Relaxed structures: amorphous Mg65Si35 oxynitride with 40% N

A learned potential made each cell by melting and quenching, and set its density. DFT then relaxed only the atoms.

A cell of the glass (Mg25N18O26Si14), relaxed in r2SCAN:
83
Lattice="9.8948 0 0 0 9.8948 0 0 0 9.8948" pbc="T T T"
Si 9.169 7.796 0.099
Mg 4.539 5.495 0.233
O 9.279 6.157 0.274
Mg 4.644 2.726 0.396
O 1.93 1.216 0.526
O 8.342 3.335 0.612
Mg 0.314 2.509 0.942
Mg 7.435 5.032 0.971
O 7.098 1.061 1.059
O 1.37 4.207 1.137
Mg 5.62 9.474 1.144
Mg 2.705 7.61 1.238
Mg 0.637 9.585 1.373
O 4.441 1.127 1.591
N 8.558 8.478 1.582
N 5.166 4.133 1.799
O 4.727 7.832 1.754
Si 2.819 1.023 1.937
O 9.432 1.101 2.129
Mg 0.195 5.464 2.083
Si 8.099 0.143 2.194
N 2.327 9.36 2.442
Mg 2.839 4.258 2.633
O 2.507 2.311 2.845
O 8.321 5.343 2.783
Mg 6.037 1.842 2.868
O 3.035 6.326 2.864
Mg 7.697 7.205 3.207
Si 4.42 7.206 3.277
N 6.939 0.03 3.382
Si 5.538 4.575 3.385
O 0.996 4.532 3.773
N 5.773 6.253 3.766
O 6.657 3.451 4.013
Si 2.121 8.99 4.127
Mg 8.93 3.889 4.185
O 4.14 4.226 4.276
N 0.867 7.84 4.365
Mg 1.659 2.698 4.589
Mg 1.804 6.092 4.639
N 3.788 8.28 4.556
N 1.952 0.509 5.08
O 8.108 7.314 5.158
N 9.648 2.344 5.421
Mg 7.222 9.582 5.381
Si 9.611 7.862 5.633
Mg 6.622 6.061 5.76
Si 0.468 0.866 5.898
Mg 6.671 2.8 5.941
Si 3.89 4.501 5.946
Mg 3.784 0.438 6.069
O 2.807 3.302 6.135
N 9.252 9.464 6.137
N 3.165 6.033 6.19
Si 3.97 7.534 6.158
N 5.882 0.917 6.408
N 5.402 4.339 6.638
O 5.545 7.506 6.61
O 0.235 6.829 6.84
N 7.926 4.269 7.202
O 3.132 8.539 7.194
Mg 9.449 2.895 7.419
O 1.045 1.203 7.511
Mg 2.456 2.665 7.887
Mg 1.928 7.055 7.904
Si 5.465 1.008 8.045
Si 6.412 4.362 8.018
O 3.796 1.193 8.09
Mg 9.14 5.64 8.126
Mg 9.266 9.622 8.154
O 0.918 4.178 8.443
Mg 6.266 7.667 8.445
Mg 2.216 0.002 8.654
O 8.155 8.02 8.719
O 8.724 1.478 8.826
N 6.148 2.523 8.867
O 5.695 9.565 9.019
N 6.29 5.616 9.165
O 3.312 3.724 9.341
N 0.748 8.583 9.491
Si 2.004 4.709 9.59
Si 7.58 2.124 9.749
N 2.65 6.246 9.658

A cell of the glass (Mg24N16O26Si13), relaxed in r2SCAN:
79
Lattice="9.727 0 0 0 9.727 0 0 0 9.727" pbc="T T T"
Mg 1.347 3.993 0.159
Mg 4.592 4.513 0.335
Si 7.616 4.495 0.424
N 2.196 0.487 0.463
O 5.928 8.343 0.526
N 9.235 5.133 0.589
N 6.368 5.707 0.56
N 0.931 7.635 0.561
Mg 6.18 0.584 0.891
Si 3.237 1.77 0.922
N 8.484 0.965 1.076
Mg 8.947 8.667 1.257
Mg 2.511 6.523 1.453
Mg 0.666 1.428 1.639
N 7.119 3.367 1.605
O 4.391 1.021 1.84
N 2.266 2.77 1.951
Mg 5.374 7.328 2.134
Si 7.896 2.037 2.298
O 4.385 4.684 2.287
Mg 2.892 9.436 2.411
Mg 9.659 5.816 2.463
O 3.563 7.703 2.591
Si 2.942 4.124 2.917
O 6.702 1.139 3.017
N 1.811 5.353 3.01
O 1.048 0.12 3.123
Mg 6.238 4.75 3.054
N 8.971 7.749 3.12
N 9.136 2.478 3.524
Mg 4.909 1.753 3.678
N 8.122 5.218 3.762
N 6.28 7.471 3.884
Si 0.295 8.711 4.07
Mg 1.996 1.864 4.233
Si 7.856 6.892 4.158
O 3.382 0.369 4.352
N 3.528 3.335 4.398
Mg 6.841 9.436 4.37
Si 8.811 3.921 4.573
Mg 3.267 7.66 4.58
O 8.761 0.03 4.9
Mg 1.462 5.811 4.98
Si 9.085 1.638 5.118
N 1.276 7.859 5.11
O 5.683 4.957 5.203
O 5.601 0.914 5.439
O 0.359 4.387 5.456
Si 4.188 4.36 5.624
Si 4.184 0.212 5.773
O 0.847 1.591 5.754
N 8.094 2.853 5.823
O 8.038 7.161 5.785
Mg 5.966 6.966 5.949
O 3.233 5.673 5.98
O 4.444 8.363 6.078
Mg 6.628 3.853 6.729
Mg 0.018 7.771 6.761
O 4.679 3.628 7.008
O 3.466 0.845 7.088
Mg 9.562 4.144 7.36
Mg 1.486 1.275 7.577
N 0.527 6.072 7.848
Mg 2.604 6.248 7.941
O 5.966 7.153 7.929
Mg 4.774 1.993 7.969
O 0.763 9.234 8.058
Mg 4.865 8.809 8.252
O 6.172 0.862 8.65
O 0.495 2.698 8.572
O 7.549 3.825 8.576
O 3.111 8.048 8.716
Mg 8.184 1.856 8.925
O 8.252 7.501 9.347
Si 1.766 8.796 9.294
Si 9.681 6.511 9.357
Si 6.641 7.114 9.391
O 3.968 2.686 9.552
O 2.856 5.285 9.64

A cell of the glass (Mg25N18O26Si14), relaxed in r2SCAN:
83
Lattice="9.8948 0 0 0 9.8948 0 0 0 9.8948" pbc="T T T"
Si 6.006 1.058 0.241
Si 8.326 7.474 0.168
Mg 3.242 3.124 0.349
Si 0.741 2.191 0.442
O 7.21 4.131 0.448
Mg 1.035 7.155 0.411
Si 8.745 9.875 0.423
N 9.112 5.974 0.46
Mg 5.497 7.982 0.506
N 4.253 6.532 1.204
N 9.746 1.009 1.342
O 1.577 2.964 1.625
N 8.078 8.538 1.617
O 6.01 1.031 1.931
Mg 6.2 3.179 1.886
O 3.161 9.609 1.915
O 4.237 3.772 1.991
Mg 8.047 5.018 2.258
Si 4.509 5.357 2.418
Mg 1.287 0.001 2.533
N 0.984 7.721 2.532
Mg 3.073 7.725 2.685
O 6.093 5.274 2.89
Si 9.236 7.912 2.944
Mg 7.422 0.046 3.048
O 7.861 3.105 3.035
Mg 4.45 0.545 3.126
Mg 9.862 2.587 3.076
O 8.588 6.494 3.421
Mg 2.656 3.396 3.489
N 3.349 5.736 3.617
O 1.35 1.28 4.015
O 0.848 4.13 4.013
Mg 1.247 6.029 4.064
N 9.016 9.078 4.194
O 4.176 2.033 4.42
O 3.751 8.932 4.424
Mg 6.893 6.209 4.479
N 6.41 9.014 4.63
Mg 7.259 3.061 4.973
Mg 2.74 0.613 5.263
Si 3.78 5.732 5.307
Si 5.019 8.33 5.304
Mg 0.025 0.631 5.375
O 7.86 4.808 5.476
N 5.207 6.653 5.484
Si 7.887 8.712 5.464
O 8.822 2.186 5.626
Mg 0.148 3.632 5.734
Si 4.418 2.673 6.039
N 3.709 4.202 6.007
O 2.48 6.546 5.97
N 8.03 7.269 6.432
O 8.256 9.78 6.645
N 6.032 2.491 6.681
O 0.222 5.371 6.744
Si 8.542 5.67 6.658
N 3.518 1.533 6.949
O 4.785 8.724 6.91
N 1.386 9.833 6.851
O 1.22 2.832 7.112
Mg 2.71 8.127 7.162
Mg 7.854 1.649 7.315
Mg 2.103 4.669 7.353
Mg 6.044 7.058 7.501
Mg 9.65 8.719 7.513
Mg 5.144 0.629 7.611
Si 1.946 1.455 7.605
O 7.918 4.884 8.046
Mg 5.909 3.968 8.452
O 4.934 5.787 8.521
N 2.724 7.605 9.133
N 1.968 1.508 9.34
O 2.711 4.824 9.313
O 6.926 7.442 9.273
N 7.527 0.853 9.446
N 9.509 8.57 9.45
Si 3.633 6.189 9.478
O 9.641 3.323 9.575
Si 8.568 4.567 9.567
O 4.998 9.754 9.596
O 5.211 2.437 9.722
Mg 2.967 9.595 9.868

A cell of the glass (Mg24N16O24Si12), relaxed in r2SCAN:
76
Lattice="9.5804 0 0 0 9.5804 0 0 0 9.5804" pbc="T T T"
Mg 4.117 1.678 0.344
Mg 9.493 1.764 0.272
N 2.076 2.55 0.263
Mg 7.523 6.552 0.265
O 4.527 6.883 0.281
O 3.783 9.352 0.499
O 5.929 4.818 0.729
Mg 6.806 2.965 1.139
O 1.204 7.638 1.089
O 7.176 8.391 1.09
Mg 2.026 9.459 1.417
Si 4.771 5.771 1.486
O 0.212 0.597 1.84
N 3.295 5.04 1.846
O 8.378 5.593 1.784
O 5.309 1.927 1.876
Mg 2.247 3.309 2.228
Mg 8.91 8.44 2.179
N 8.452 2.823 2.337
Mg 6.134 0.12 2.39
Mg 1.603 6.201 2.437
O 5.444 6.446 2.841
Si 8.753 4.408 2.86
Si 9.005 1.396 3.144
O 0.83 4.453 3.125
O 2.587 0.013 3.229
N 7.86 0.216 3.578
O 9.52 7.13 3.631
Mg 7.338 6.645 3.732
Mg 4.871 2.329 3.815
O 2.888 2.493 3.978
O 7.917 4.808 4.235
Mg 4.208 5.618 4.163
O 2.461 6.894 4.163
Si 2.134 1.036 4.417
N 0.529 1.664 4.437
Mg 3.774 8.516 4.481
N 5.321 0.42 4.565
Mg 1.325 3.628 4.926
Si 0.955 7.016 4.904
Si 6.933 0.02 5.042
O 4.974 4.001 4.969
N 6.952 7.897 5.438
N 2.734 0.22 5.835
O 1.024 5.565 5.771
O 4.45 6.869 5.813
Mg 6.856 4.377 5.854
N 0.618 8.126 6.107
Mg 9.463 1.537 6.366
N 7.399 0.844 6.539
Mg 4.657 0.541 6.605
Si 5.848 7.306 6.649
Mg 3.972 3.414 6.681
Mg 8.433 7.463 6.82
N 1.781 3.159 6.889
O 8.433 3.292 6.916
Mg 2.822 6.238 6.895
Si 1.685 9.091 6.999
O 5.945 3.199 7.332
Mg 0.342 4.5 7.355
N 6.847 6.111 7.416
Si 7.266 2.238 7.554
N 5.272 8.522 7.83
O 3.786 4.926 7.917
N 0.999 0.726 8.019
O 3.786 1.754 7.96
Si 2.115 2.053 8.13
N 2.434 7.885 8.182
Mg 5.619 4.881 8.38
O 9.031 7.638 8.726
O 1.081 5.624 8.828
Mg 7.101 9.374 8.895
Si 4.041 8.178 8.981
Si 0.997 7.239 9.09
N 7.52 1.811 9.165
Mg 2.635 4.558 9.426

A cell of the glass (Mg25N18O26Si14), relaxed in r2SCAN:
83
Lattice="9.8948 0 0 0 9.8948 0 0 0 9.8948" pbc="T T T"
O 9.004 8.089 0.258
O 2.644 2.184 0.506
O 5.944 3.989 0.787
O 4.659 9.036 0.943
Si 5.176 7.5 1.014
Si 2.287 6.83 1.111
Si 1.403 1.343 1.341
Mg 4.397 2.654 1.335
O 7.772 0.169 1.391
O 1.753 8.316 1.383
Mg 0.555 4.193 1.459
Si 8.12 8.465 1.583
N 3.932 6.524 1.717
N 6.707 7.467 1.831
Mg 8.161 2.047 1.949
Mg 6.731 5.397 1.852
N 0.262 2.313 2.061
O 8.599 4.854 2.347
N 1.561 5.787 2.299
O 2.166 0.55 2.563
O 3.446 3.846 2.578
Si 3.172 5.404 2.838
Mg 4.119 9.66 2.771
O 4.829 1.551 2.939
O 9.082 8.238 2.905
Mg 1.13 8.834 3.13
Mg 9.817 6.384 3.452
Mg 3.291 2.431 3.949
Si 7.995 4.35 3.862
N 6.472 5.162 3.898
Mg 0.08 2.193 3.976
N 7.943 2.654 4.007
Mg 6.477 7.644 3.968
Mg 5.976 2.083 4.386
N 3.616 5.713 4.458
N 4.672 8.5 4.521
N 9.035 5.195 4.95
O 0.78 7.682 4.885
Si 5.146 4.899 4.965
O 2.573 0.934 5.124
N 1.327 3.256 5.215
N 4.634 3.348 5.4
Si 4.121 7.12 5.37
O 7.597 8.076 5.613
O 0.025 0.954 5.736
Mg 9.318 8.93 5.745
Si 0.2 4.35 5.969
O 6.39 1.223 6.105
Si 1.537 1.75 6.087
Mg 8.124 2.027 6.069
Mg 7.524 6.141 6.12
Mg 3.597 9.533 6.053
Mg 2.945 4.289 6.187
N 5.388 6.164 6.181
Si 1.3 7.199 6.414
N 2.908 7.64 6.49
Mg 6.355 9.268 6.625
O 9.165 3.392 6.924
N 1.154 5.508 6.875
Mg 4.977 2.272 7.166
O 0.261 8.094 7.389
N 2.343 2.001 7.529
O 4.659 9.404 7.675
O 6.273 3.599 8.014
O 3.47 4.772 8.073
Mg 5.597 5.453 8.139
O 7.802 5.867 8.061
Mg 3.772 7.693 8.308
O 7.439 9.474 8.316
Mg 8.291 7.685 8.415
Si 1.946 5.198 8.512
Mg 8.815 4.231 8.596
Si 1.637 2.277 9.022
N 0.976 3.95 9.258
N 2.062 6.713 9.319
O 5.332 7.033 9.337
Mg 5.661 9.782 9.302
Mg 8.607 0.631 9.492
Si 6.415 2.988 9.494
Mg 0.926 8.586 9.462
N 0.759 0.836 9.65
O 5.366 1.77 9.556
O 7.983 2.596 9.765

A cell of the glass (Mg24N16O26Si13), relaxed in r2SCAN:
79
Lattice="9.727 0 0 0 9.727 0 0 0 9.727" pbc="T T T"
N 1.982 5.137 0.115
N 8.445 6.136 0.241
N 4.21 3.403 0.419
N 9.006 0.553 0.672
N 7.914 3.22 0.69
O 2.301 1.639 1.01
Si 3.419 4.822 1.039
Mg 8.046 8.114 1.05
Mg 1.196 9.708 0.981
N 4.631 6.046 1.158
Si 8.236 4.826 1.343
Mg 0.833 6.378 1.297
Mg 3.614 7.779 1.328
O 4.537 9.5 1.515
Si 8.34 1.774 1.63
Mg 1.223 3.432 1.689
Mg 5.798 3.283 1.797
O 9.63 4.886 2.217
O 6.81 1.207 2.264
O 9.673 7.971 2.297
O 2.739 4.404 2.519
O 7.044 4.846 2.46
Si 5.816 9.488 2.51
O 2.279 7.244 2.715
N 6.756 8.122 2.723
Mg 3.496 1.207 2.778
N 9.411 2.306 2.884
Mg 5.813 6.267 2.864
N 1.551 0.175 3.319
Si 1.18 8.235 3.423
O 4.765 2.872 3.491
O 4.997 0.214 3.885
Si 0.286 1.161 4.007
Mg 9.188 4.189 4.008
Mg 2.669 5.675 3.982
Mg 8.345 8.025 4.019
O 8.637 0.393 4.658
Mg 6.684 0.981 4.721
N 0.524 7.738 4.905
Si 5.192 3.413 4.971
O 1.092 5.003 4.979
O 8.426 5.775 5.095
O 3.556 7.111 5.118
O 6.775 2.902 5.25
N 5.176 5.108 5.285
O 0.829 1.921 5.386
Mg 4.26 8.939 5.477
Si 0.22 6.216 5.645
O 4.319 2.569 6.135
Mg 7.063 4.848 6.341
Si 4.198 6.171 6.301
O 5.99 9.662 6.306
Mg 8.991 1.48 6.524
Mg 2.524 1.709 6.455
O 2.75 9.52 6.636
Mg 1.014 8.572 6.738
O 3.08 5.198 7.082
Mg 5.757 1.586 7.422
N 0.462 6.528 7.374
Mg 6.481 8.166 7.431
O 7.401 6.474 7.541
N 4.633 7.207 7.646
O 9.563 9.718 7.719
Mg 4.222 3.8 7.841
N 8.933 4.205 7.911
Mg 1.288 4.326 8.015
N 7.677 1.682 8.075
N 6.185 4.005 8.118
O 2.389 2.661 8.211
Si 8.778 5.905 8.247
Mg 3.673 9.05 8.314
Mg 2.503 6.59 8.506
Si 7.635 3.296 8.622
Si 8.388 0.338 8.825
O 4.305 1.095 8.759
Mg 5.826 5.91 9.036
O 7.338 8.829 9.035
Si 3.303 2.136 9.528
O 2.317 8.316 9.623
